Relaxed structures: Pnma Sn2S3(101) on I4/mmm Bi2O2Se(103)

1 cell of Sn2S3(101) on 2 of Bi2O2Se(103), with [010] along [010]; the film is strained by +3.4% and +1.1% in the plane and −1.6% along its normal. The learned potential PET-MAD placed the film on the substrate, for up to three pairs of terminations. DFT then relaxed up to 6 Å on each side of the interface, with the rest of the substrate held and the rest of the film rigid, and the same atoms of each slab alone.

The strained slab of Pnma Sn2S3(101) alone (36 S and 24 Sn atoms), relaxed in r2SCAN+rVV10:
60
Lattice="3.8845 0 0 0 16.8887 0 0 0 38.4" pbc="T T F"
Sn 2.171 0.811 7.029
S 0.228 16.238 7.998
S 2.174 10.461 9.226
S 2.171 2.115 9.253
Sn 2.176 13.088 9.499
Sn 0.229 0.641 10.199
S 0.231 7.705 10.811
Sn 0.232 10.22 10.937
S 2.171 15.988 11.096
S 0.234 12.758 11.225
S 0.228 1.819 12.417
S 2.171 4.999 12.352
Sn 2.174 7.486 12.58
S 2.174 10.054 12.723
Sn 2.17 0.277 13.375
Sn 0.228 4.618 14.111
S 0.227 15.694 14.24
S 0.232 7.319 14.322
Sn 2.172 12.851 14.358
S 2.168 1.569 15.494
S 0.233 11.417 15.468
Sn 0.226 0.135 16.606
S 2.172 5.655 16.658
S 2.173 14.181 16.724
Sn 2.169 8.367 16.874
Sn 0.231 12.699 17.606
S 0.234 2.899 18.26
Sn 0.23 5.449 18.375
S 2.174 11.159 18.54
S 0.229 7.943 18.652
S 2.169 0.176 19.766
S 0.226 13.859 19.859
Sn 2.176 2.67 20.039
S 2.172 5.221 20.155
Sn 2.169 12.324 20.795
Sn 0.228 16.654 21.549
S 0.227 10.841 21.677
S 0.232 2.467 21.76
Sn 2.172 7.998 21.796
S 0.233 6.565 22.906
S 2.168 13.605 22.932
Sn 0.226 12.171 24.044
S 2.172 0.803 24.096
S 2.173 9.328 24.162
Sn 2.169 3.515 24.312
Sn 0.233 7.853 25.029
S 0.232 14.963 25.695
Sn 0.232 0.636 25.842
S 2.176 6.305 25.974
S 0.228 3.13 26.058
S 2.176 12.258 27.205
S 0.232 9.013 27.295
Sn 2.178 14.805 27.484
S 2.172 0.434 27.604
Sn 2.179 7.475 28.189
Sn 0.234 11.941 28.938
S 0.237 6.011 29.169
S 0.234 14.569 29.191
S 2.177 8.79 30.391
Sn 0.234 7.346 31.374
